Relaxed structures from a DFT study of randomly placed Ir atoms on Al sites in IrAl (Pm-3m); 11.8 per 100 lattice sites, or 24% of the Al sites

They can include metastable forms, forms that only their symmetry keeps from distorting, and reference structures, such as a clean host or a free molecule. Many lattices were held, and may come from another functional. Learned potentials proposed many of the starting structures, and made any amorphous part.

A periodic cell (81 Al and 131 Ir atoms), relaxed in PBEsol with the lattice free:
212
Lattice="-0.0255 -11.4004 5.6915 3.3775 -5.7024 -11.4 16.9555 2.8849 2.853" pbc="T T T"
Ir 3.472 -5.658 -11.329
Al 5.138 -7.057 -9.772
Ir 7 -8.499 -8.552
Ir 10.025 -5.678 -8.64
Ir 13.694 -5.663 -8.607
Ir 3.634 -11.321 -8.483
Ir 3.352 -8.519 -8.499
Ir 3.193 -5.735 -8.487
Ir 6.997 -5.679 -8.437
Al 11.84 -7.206 -7.368
Al 11.899 -4.269 -7.341
Ir 5.145 -7.112 -7.197
Al 18.603 -4.335 -7.16
Al 5.209 -12.767 -7.098
Al 8.438 -9.932 -7.122
Al 5.232 -9.789 -7.067
Al 15.096 -7.194 -7.08
Al 5.122 -4.298 -7.114
Al 15.201 -4.208 -7.121
Al 8.632 -7.06 -7
Al 8.539 -4.279 -6.903
Ir 13.499 -5.729 -5.773
Ir 3.372 -2.899 -5.755
Ir 13.513 -2.821 -5.81
Ir 6.703 -14.252 -5.662
Ir 9.915 -11.435 -5.735
Ir 13.41 -11.431 -5.731
Ir 3.596 -11.311 -5.682
Ir 6.832 -11.311 -5.658
Ir 13.295 -8.672 -5.742
Ir 10.289 -8.568 -5.738
Ir 3.351 -8.526 -5.714
Ir 16.935 -8.51 -5.675
Ir 16.685 -5.772 -5.692
Ir 3.454 -5.736 -5.718
Ir 10.521 -5.692 -5.717
Ir 10.452 -2.858 -5.681
Ir 16.908 -2.867 -5.704
Ir 3.665 -14.135 -5.622
Ir 6.909 -8.434 -5.647
Ir 6.708 -5.656 -5.609
Ir 6.746 -2.79 -5.622
Ir 15.19 -10.055 -4.476
Al 15.053 -7.235 -4.359
Ir 1.582 -4.415 -4.436
Al 8.364 -15.701 -4.314
Al 8.356 -12.851 -4.252
Ir 11.719 -12.901 -4.334
Al 15.312 -12.702 -4.348
Al 8.536 -9.858 -4.29
Al 5.088 -7.199 -4.26
Al 11.94 -7.222 -4.263
Ir 18.623 -7.113 -4.305
Ir 8.629 -6.895 -4.293
Ir 8.632 -4.259 -4.276
Al 12.068 -4.253 -4.301
Al 15.08 -4.271 -4.347
Al 15.184 -1.458 -4.34
Al 11.717 -10.146 -4.221
Al 18.45 -4.285 -4.184
Ir 8.601 -1.596 -4.153
Ir 18.525 -1.393 -4.157
Al 5.112 -15.661 -4.125
Al 5.175 -12.675 -4.053
Ir 5.117 -9.877 -4.082
Ir 18.747 -9.805 -4.13
Ir 5.038 -4.22 -4.124
Ir 9.999 -14.28 -2.87
Ir 13.557 -14.198 -2.932
Ir 3.174 -11.363 -2.871
Ir 13.536 -11.416 -2.916
Ir 16.949 -11.36 -2.876
Ir 3.171 -8.566 -2.929
Ir 13.57 -8.636 -2.868
Ir 16.784 -8.536 -2.925
Ir 6.947 -8.426 -2.86
Ir 3.337 -5.79 -2.899
Ir 10.51 -5.688 -2.879
Ir 16.621 -5.71 -2.891
Ir 3.11 -2.876 -2.878
Ir 10.541 -2.836 -2.911
Ir 13.548 -2.797 -2.856
Ir 3.392 -14.231 -2.787
Ir 16.911 -14.201 -2.841
Ir 9.947 -11.405 -2.831
Ir 6.991 -11.332 -2.794
Ir 10.172 -8.535 -2.843
Ir 6.788 -5.663 -2.836
Ir 13.53 -5.74 -2.827
Ir 6.8 -2.831 -2.843
Ir 16.572 -2.838 -2.821
Ir 6.84 -14.229 -2.729
Ir 18.665 -9.959 -1.551
Al 18.494 -7.071 -1.574
Al 8.648 -4.22 -1.555
Al 15.223 -12.837 -1.517
Al 11.785 -12.674 -1.489
Al 1.534 -9.954 -1.471
Al 5.102 -10.048 -1.485
Al 15.268 -9.963 -1.548
Al 1.566 -7.166 -1.489
Al 8.585 -7.027 -1.459
Al 1.647 -4.379 -1.514
Ir 5.02 -4.205 -1.485
Ir 18.493 -4.141 -1.524
Al 11.952 -1.339 -1.474
Al 18.632 -12.716 -1.397
Ir 11.815 -10.054 -1.363
Al 8.436 -9.853 -1.376
Al 11.882 -7.254 -1.358
Al 5.083 -7.109 -1.45
Al 15.171 -7.129 -1.418
Al 15.085 -4.267 -1.375
Ir 5.001 -1.586 -1.443
Al 1.641 -1.354 -1.407
Al 8.599 -1.283 -1.443
Al 8.532 -12.918 -1.292
Ir 5.069 -12.652 -1.349
Al 11.953 -4.285 -1.336
Al 15.127 -1.343 -1.256
Ir 3.068 -11.465 -0.078
Ir 13.809 -11.358 -0.074
Ir 3.372 -8.618 -0.097
Ir 16.879 -8.509 -0.051
Ir 3.24 -5.749 -0.089
Ir 6.941 -5.641 -0.053
Ir 3.161 -2.853 -0.059
Ir 6.949 -2.798 -0.116
Ir 6.698 -0.007 -0.076
Ir 16.787 -11.403 -0.042
Ir 9.94 -11.317 0.05
Ir 13.673 -8.561 -0.025
Ir 6.706 -8.531 -0.012
Ir 10.056 -8.523 0.027
Ir 10.177 -5.691 0.026
Ir 13.562 -5.701 0.046
Ir 16.798 -5.639 -0.022
Ir 10.226 -2.826 -0.028
Ir 16.75 -2.823 0.014
Ir 3.245 -0.011 0.033
Ir 10.344 0.068 -0.049
Ir 6.964 -11.428 0.063
Ir 13.504 -2.811 0.074
Ir 17.052 0.026 0.081
Ir 13.43 0.057 0.103
Al 5.043 -4.289 1.209
Al 5.036 -1.444 1.249
Al 1.541 -12.898 1.318
Ir 11.955 -12.549 1.286
Al 5.006 -10.069 1.327
Al 11.902 -9.984 1.291
Al 4.979 -7.14 1.296
Al 4.948 -12.855 1.399
Al 18.459 -10.072 1.358
Al 1.619 -9.95 1.386
Al 15.277 -9.899 1.413
Al 1.723 -7.166 1.406
Al 11.942 -7.157 1.396
Al 15.246 -7.067 1.448
Al 11.88 -4.313 1.436
Al 11.817 -1.433 1.403
Ir 8.497 -1.341 1.446
Al 11.855 1.551 1.429
Al 8.413 -7.089 1.506
Al 1.799 -4.22 1.522
Al 8.496 -4.219 1.486
Al 15.192 -4.151 1.529
Ir 15.275 1.341 1.543
Al 8.424 -9.9 1.608
Ir 15.261 -1.269 1.631
Ir 6.586 -2.862 2.732
Ir 3.225 -11.454 2.803
Ir 6.672 -11.458 2.849
Ir 13.714 -11.332 2.848
Ir 3.332 -8.59 2.791
Ir 6.509 -8.603 2.842
Ir 3.399 -5.692 2.802
Ir 6.481 -5.74 2.795
Ir 10.296 -2.899 2.829
Ir 16.672 -11.428 2.893
Ir 10.237 -11.336 2.862
Ir 10.304 -8.531 2.851
Ir 13.643 -8.508 2.85
Ir 16.894 -8.512 2.855
Ir 10.36 -5.74 2.878
Ir 13.61 -5.648 2.895
Ir 16.865 -5.629 2.874
Ir 13.398 -2.778 2.902
Ir 17.107 -2.764 2.903
Ir 13.338 0.029 2.891
Ir 17.186 0.04 2.908
Ir 8.377 -4.452 4.053
Al 4.888 -10.096 4.223
Al 11.975 -9.911 4.217
Al 4.92 -7.153 4.248
Al 1.685 -9.952 4.27
Ir 8.431 -9.877 4.267
Al 8.314 -7.207 4.295
Al 11.978 -7.081 4.294
Al 15.295 -7.104 4.297
Al 15.335 -4.064 4.343
Ir 15.247 -1.355 4.289
Al 15.236 -9.929 4.442
Al 11.899 -4.322 4.372
Ir 10.29 -8.479 5.641
Ir 6.467 -8.578 5.671
Ir 16.964 -8.502 5.741
Ir 13.853 -5.655 5.729
Ir 16.991 -5.624 5.738
Ir 13.565 -8.509 5.752
Al 8.456 -9.941 6.947
Al 15.363 -7.086 7.22

A periodic cell (81 Al and 131 Ir atoms), relaxed in PBEsol with the lattice free:
212
Lattice="-2.8713 11.4382 6.7037 2.8655 -5.7325 13.4307 14.3323 2.8565 -0.0045" pbc="T T T"
Ir 1.303 1.367 1.626
Al 4.199 1.411 1.636
Al 7.277 1.329 1.707
Al 10.134 4.13 1.742
Al 13.001 4.101 1.673
Al 7.182 4.219 1.776
Ir 2.795 5.75 3.028
Ir 11.548 5.671 3.224
Ir 5.758 -0.054 3.264
Ir 2.807 2.848 3.306
Ir 5.695 2.825 3.288
Ir 5.661 5.731 3.329
Ir 8.66 5.684 3.312
Ir 2.82 0.004 3.391
Ir 0.045 2.85 3.422
Ir 8.662 2.762 3.359
Ir 11.491 2.746 3.491
Ir 14.337 2.798 3.515
Al 7.178 4.272 4.806
Al 7.175 1.407 4.902
Al 4.213 1.451 4.912
Al 4.06 4.403 4.946
Al 7.193 7.118 4.878
Al 10.183 7.144 4.943
Al 7.182 9.988 4.905
Al 10.068 4.309 4.95
Al 12.882 4.343 4.969
Ir 1.438 4.47 5.046
Ir 12.908 7.29 5.005
Al 10.163 9.893 4.956
Al 1.484 -1.46 5.077
Al 10.02 1.398 5.131
Al 12.898 1.381 5.147
Al 1.489 1.491 5.05
Ir -1.37 6.941 5.055
Al 1.413 7.005 5.132
Ir 4.018 7.056 5.067
Al 4.23 9.917 5.174
Ir 5.659 0.009 6.336
Ir 5.678 2.914 6.355
Ir 5.781 5.656 6.44
Ir 8.619 11.454 6.374
Ir 8.547 2.913 6.513
Ir 14.326 2.886 6.516
Ir 8.597 5.71 6.492
Ir 5.802 8.504 6.523
Ir 8.626 8.594 6.512
Ir 5.808 11.442 6.518
Ir 11.431 11.466 6.539
Ir -0.02 2.865 6.578
Ir 11.461 2.927 6.6
Ir -0.03 11.482 6.58
Ir 8.506 0.001 6.678
Ir 11.465 -0.005 6.735
Ir 14.359 -0.032 6.683
Ir 11.482 5.705 6.656
Ir 2.867 0.041 6.792
Ir -0.059 8.581 6.772
Ir 2.901 11.433 6.813
Ir 2.83 2.851 6.86
Ir 11.472 8.567 6.869
Ir -0.074 5.694 6.97
Ir 2.846 5.67 7
Ir 2.891 8.525 6.992
Al 9.987 1.536 8.238
Al 1.377 -1.403 8.286
Al 7.07 -1.439 8.315
Al 9.94 -1.427 8.311
Ir 4.564 -1.325 8.345
Ir 4.58 1.426 8.325
Al 7.112 1.578 8.291
Al 12.923 1.628 8.349
Ir 7.113 4.282 8.346
Al 10.005 4.293 8.316
Al 7.163 7.073 8.33
Al 9.936 7.088 8.288
Ir 7.245 10.03 8.333
Al -1.589 10.128 8.335
Al 1.19 1.392 8.396
Al 1.279 4.146 8.423
Ir 4.57 4.222 8.384
Ir 13.004 4.254 8.422
Al 12.861 6.929 8.402
Ir 4.617 7.034 8.426
Al 1.347 7.196 8.446
Al 4.504 9.91 8.409
Al 1.349 10.046 8.406
Ir 9.91 10.137 8.35
Al 12.737 10.151 8.414
Ir 7.316 12.66 8.367
Ir 9.975 12.752 8.374
Ir 2.82 0.042 9.764
Ir 8.593 0.075 9.818
Ir 11.438 0.08 9.757
Ir 2.817 2.817 9.829
Ir 2.852 5.641 9.807
Ir 14.288 0.047 9.896
Ir -0.12 5.668 9.865
Ir 11.387 8.497 9.863
Ir 2.857 -2.755 9.967
Ir 8.586 -2.827 10.041
Ir 8.642 5.71 10.047
Ir 2.885 8.488 10.006
Ir 8.616 8.534 10.037
Ir 8.663 2.89 10.067
Ir 11.395 2.904 10.075
Ir 11.454 5.687 10.089
Ir -0.074 8.57 10.063
Ir 5.835 11.355 10.208
Ir 5.759 -2.767 10.268
Ir 5.848 0.042 10.278
Ir 5.825 2.847 10.295
Ir 5.803 5.647 10.328
Ir 14.233 5.69 10.31
Ir 5.835 8.519 10.267
Ir 11.39 11.352 10.281
Ir 14.219 2.879 10.379
Ir 8.613 11.363 10.35
Al 4.268 -4.228 11.638
Al 15.622 -1.332 11.633
Al 4.115 4.294 11.635
Al 1.387 9.963 11.613
Al 1.432 -1.418 11.74
Al 10.133 -1.262 11.731
Ir 12.775 -1.302 11.712
Ir 4.105 -1.206 11.742
Ir 4.124 1.326 11.727
Al 1.539 1.407 11.737
Ir 1.42 4.508 11.679
Al 1.38 7.046 11.675
Al 4.227 7.09 11.724
Al 4.304 9.945 11.676
Al 7.313 -1.382 11.849
Ir 10.051 1.309 11.778
Al 12.732 1.304 11.802
Al 7.424 1.385 11.837
Al 7.353 4.268 11.82
Al 10.074 4.275 11.839
Al 7.335 7.118 11.85
Ir 10.147 7.144 11.829
Ir 12.765 7.314 11.805
Al 12.903 9.865 11.818
Al 12.766 4.274 11.917
Al 10.069 9.768 11.883
Al 7.214 9.92 11.925
Ir 5.694 2.898 13.182
Ir 5.713 5.662 13.235
Ir 14.379 5.742 13.244
Ir 2.814 8.573 13.177
Ir 2.851 -2.912 13.278
Ir 5.692 -2.865 13.281
Ir 14.302 -2.919 13.316
Ir 2.836 2.979 13.343
Ir 5.722 0.031 13.445
Ir 14.363 2.812 13.432
Ir 5.683 8.528 13.425
Ir 0.036 8.586 13.39
Ir 8.639 -2.869 13.537
Ir 11.514 -2.894 13.549
Ir 14.334 -0.124 13.564
Ir 11.429 2.815 13.614
Ir 8.656 2.866 13.55
Ir 2.834 5.748 13.575
Ir 8.662 5.685 13.568
Ir 8.588 8.491 13.638
Ir 11.463 -0.068 13.713
Ir 2.891 0.034 13.698
Ir 8.625 0.001 13.695
Ir 0.042 5.657 13.693
Ir 11.481 5.736 13.705
Ir 11.472 8.498 13.751
Al 4.291 -1.616 15.011
Al 15.813 1.292 15.024
Al 7.116 -1.493 15.082
Al 12.93 1.388 15.086
Al 7.106 1.574 15.074
Ir 1.38 1.673 15.077
Al 4.262 1.657 15.081
Ir 4.422 4.295 15.121
Ir 6.97 4.296 15.106
Al 13.021 4.322 15.111
Al 7.054 7.009 15.14
Al 10.017 10.067 15.052
Al 12.933 10.076 15.1
Al 10.003 1.44 15.25
Al 4.304 7.121 15.158
Al 13.007 7.073 15.236
Al 1.537 7.299 15.163
Al 1.53 4.244 15.259
Al 9.977 4.263 15.253
Al 9.977 7.089 15.283
Ir 2.845 -0.066 16.555
Ir 14.415 2.799 16.559
Ir 8.528 8.649 16.64
Ir 0.013 5.785 16.75
Ir 11.42 8.659 16.69
Ir 11.519 2.825 16.769
Ir 11.485 5.697 16.79
Ir 5.698 2.881 16.883
Ir 8.512 2.854 16.888
Ir 2.933 5.734 16.891
Ir 8.518 5.699 16.914
Ir 2.915 2.845 16.995
Ir 5.722 5.662 17.036
Ir 14.388 5.732 16.995
Al 12.841 7.231 18.295
Al 9.957 7.305 18.325
Al 1.477 4.317 18.451
Al 4.372 7.19 18.526
Al 7.165 7.273 18.488
Al 4.344 4.22 18.653
Ir 14.275 8.6 19.846

A periodic cell (81 Al and 131 Ir atoms), relaxed in PBEsol with the lattice free:
212
Lattice="-0.0116 -6.7029 11.4551 -8.6155 10.0359 5.7278 -11.487 -10.0474 -2.8487" pbc="T T T"
Al -10.042 -8.541 -1.433
Ir -11.571 -10.027 0.025
Ir -11.483 -6.953 -0.008
Ir -8.677 -6.958 0.014
Ir -14.434 -6.478 0.025
Ir -5.795 -3.364 -0.008
Ir -8.675 -3.148 -0.007
Al -12.75 -4.929 1.323
Ir -10.013 -5.046 1.395
Al -4.373 -4.938 1.446
Al -4.3 -1.864 1.448
Al -7.173 -1.697 1.431
Al -12.952 -1.639 1.449
Al -10.057 -1.531 1.447
Ir -1.714 1.694 1.434
Al -13.041 -8.46 1.518
Al -10.158 -8.537 1.536
Al -7.342 -5.021 1.513
Al -1.453 -1.697 1.473
Ir -4.337 1.688 1.471
Al -15.955 -4.903 1.594
Ir -5.721 -6.862 2.848
Ir -11.544 -6.688 2.822
Ir -14.345 -6.542 2.846
Ir -11.422 -3.154 2.848
Ir -5.698 -0.212 2.849
Ir -17.217 -0.02 2.828
Ir -11.395 -13.276 2.884
Ir -8.61 -10.017 2.914
Ir -8.647 -7.02 2.864
Ir -2.863 -3.413 2.852
Ir -14.371 -3.307 2.878
Ir -5.798 -3.247 2.94
Ir -17.302 -3.081 2.889
Ir -8.64 -3.07 2.908
Ir -2.904 -0.175 2.872
Ir -14.349 -0.043 2.876
Ir -11.532 -0.038 2.914
Ir -8.6 -0.014 2.852
Ir -8.585 3.128 2.919
Ir -5.752 3.42 2.913
Ir -11.568 -10.268 2.954
Ir -9.898 -5.04 4.081
Ir -7.295 -5.056 4.171
Al -12.924 -4.866 4.187
Al -7.082 1.51 4.215
Al -12.965 -11.902 4.343
Al -7.118 -8.496 4.285
Ir -12.969 -8.399 4.348
Al -4.45 -4.993 4.289
Ir -16.055 -4.946 4.283
Al -12.904 -1.758 4.332
Al -1.471 -1.775 4.289
Al -15.744 -1.635 4.294
Al -18.68 -1.499 4.321
Al -4.257 1.599 4.306
Ir -9.89 5.025 4.283
Al -9.999 -11.668 4.362
Ir -10.32 -8.438 4.39
Al -4.325 -1.788 4.361
Al -10.045 -1.617 4.43
Al -7.227 -1.582 4.403
Al -15.652 1.607 4.372
Al -10.192 1.579 4.374
Ir -7.288 5.046 4.368
Ir -12.97 1.666 4.549
Ir -8.588 -6.881 5.614
Ir -11.569 -6.435 5.603
Ir -14.379 -10.335 5.718
Ir -5.754 -6.794 5.656
Ir -14.38 -6.448 5.651
Ir -11.446 -3.48 5.75
Ir -8.65 -3.356 5.697
Ir -2.899 -3.392 5.75
Ir -17.245 -3.065 5.743
Ir -8.611 3.101 5.67
Ir -5.737 3.173 5.688
Ir -14.389 3.635 5.683
Ir -11.53 3.559 5.69
Ir -11.442 6.728 5.688
Ir -8.607 6.972 5.695
Ir -11.403 -13.218 5.818
Ir -11.555 -10.285 5.755
Ir -8.603 -10.069 5.783
Ir -14.396 -3.364 5.761
Ir -5.859 -3.275 5.761
Ir -2.882 -0.276 5.777
Ir -14.292 -0.235 5.756
Ir -11.493 -0.162 5.803
Ir -5.709 -0.06 5.778
Ir -17.19 -0.005 5.751
Ir -8.651 0.112 5.78
Al -15.724 -8.446 7.022
Al -12.948 -8.38 6.97
Al -10.121 -8.344 7.025
Al -7.163 -5.134 7.01
Ir -9.803 5.04 7.038
Al -7.164 -8.35 7.143
Al -4.218 -8.248 7.092
Al -10.004 -5.149 7.073
Al -15.946 -4.989 7.128
Al -15.673 1.598 7.106
Al -7.157 1.629 7.135
Ir -4.082 1.646 7.138
Al -12.892 1.697 7.096
Al -4.327 -5.025 7.164
Al -1.306 -4.905 7.229
Al -12.78 -1.795 7.241
Al -4.414 -1.81 7.227
Al -18.66 -1.554 7.201
Al -15.767 -1.611 7.212
Al -10.181 1.74 7.184
Al -7.164 5.028 7.151
Al -12.865 -11.772 7.35
Al -13.049 -5.005 7.286
Ir -9.958 -1.772 7.314
Al -7.303 -1.682 7.289
Al -10.006 -11.672 7.398
Ir -5.726 -9.856 8.546
Ir -17.268 -6.897 8.548
Ir -14.4 -6.911 8.548
Ir -11.543 -6.763 8.529
Ir -8.594 -6.718 8.539
Ir -14.358 -10.077 8.582
Ir -8.635 -9.861 8.636
Ir -11.47 -9.829 8.635
Ir -5.706 -6.704 8.588
Ir -2.856 -6.602 8.603
Ir -8.554 -3.734 8.611
Ir -11.433 -3.59 8.605
Ir -5.765 -3.611 8.644
Ir -17.215 -3.128 8.633
Ir -14.278 -0.027 8.592
Ir -11.463 0.026 8.603
Ir -5.78 0.137 8.579
Ir -8.699 0.182 8.601
Ir -8.599 3.245 8.592
Ir -5.76 3.176 8.554
Ir -11.445 3.536 8.554
Ir -8.538 6.9 8.588
Ir -11.394 -13.615 8.665
Ir -8.623 -13.575 8.668
Ir -2.896 -3.377 8.679
Ir -14.355 -3.168 8.654
Ir -7.228 -1.72 9.809
Al -9.975 -1.836 9.891
Al -4.479 -1.661 9.948
Al -9.881 5.126 9.924
Ir -12.688 -11.71 10.034
Al -7.326 -11.682 10.027
Al -15.791 -8.501 9.97
Al -12.977 -8.385 9.999
Al -4.302 -8.405 9.966
Al -7.171 -8.337 10.01
Al -10.046 -8.222 9.982
Ir -13.125 -5.076 9.972
Al -15.83 -5.043 9.963
Al -12.757 1.718 10.042
Ir -7.038 5.06 9.972
Ir -10.073 -11.727 10.109
Al -10.058 -5.142 10.058
Ir -18.529 -4.995 10.07
Al -1.524 -5.001 10.131
Al -12.871 -1.707 10.082
Al -15.702 -1.561 10.117
Al -7.31 1.617 10.094
Al -7.063 -5.122 10.207
Ir -10.149 1.717 10.188
Ir -4.286 -5.028 10.287
Ir -11.434 -9.813 11.443
Ir -17.235 -6.903 11.361
Ir -14.407 -6.863 11.43
Ir -11.536 -6.735 11.43
Ir -0.062 -6.693 11.418
Ir -11.448 -0.208 11.444
Ir -8.688 -0.218 11.419
Ir -5.814 -0.008 11.425
Ir -8.582 3.488 11.402
Ir -11.438 3.674 11.415
Ir -14.364 -10.046 11.493
Ir -5.682 -6.957 11.497
Ir -2.93 -6.942 11.509
Ir -8.582 -6.739 11.475
Ir -11.515 -3.471 11.463
Ir -14.353 -3.368 11.488
Ir -8.585 -3.341 11.543
Ir -5.781 -3.143 11.532
Ir -14.258 0.114 11.482
Ir -17.199 -3.107 11.565
Ir -3.005 -3.076 11.569
Ir -18.62 -5.065 12.667
Al -10.103 1.719 12.707
Al -15.857 -5.084 12.799
Al -12.98 -5.127 12.838
Al -7.272 1.593 12.774
Al -15.789 -8.391 12.909
Al -10.062 -5.103 12.875
Ir -7.003 -5.068 12.881
Al -10.126 -1.765 13.023
Ir -12.946 -1.7 13.001
Al -15.68 -1.611 13.009
Al -7.268 -1.624 13.043
Al -4.389 -1.494 12.967
Ir -8.6 3.23 14.201
Ir -11.528 -3.553 14.334
Ir -14.373 -3.534 14.295
Ir -11.463 0.17 14.267
Ir -8.672 0.185 14.335
Ir -5.806 0.128 14.355
Al -12.93 -1.605 15.584
Al -10.094 1.752 15.709
Al -7.211 1.788 15.703
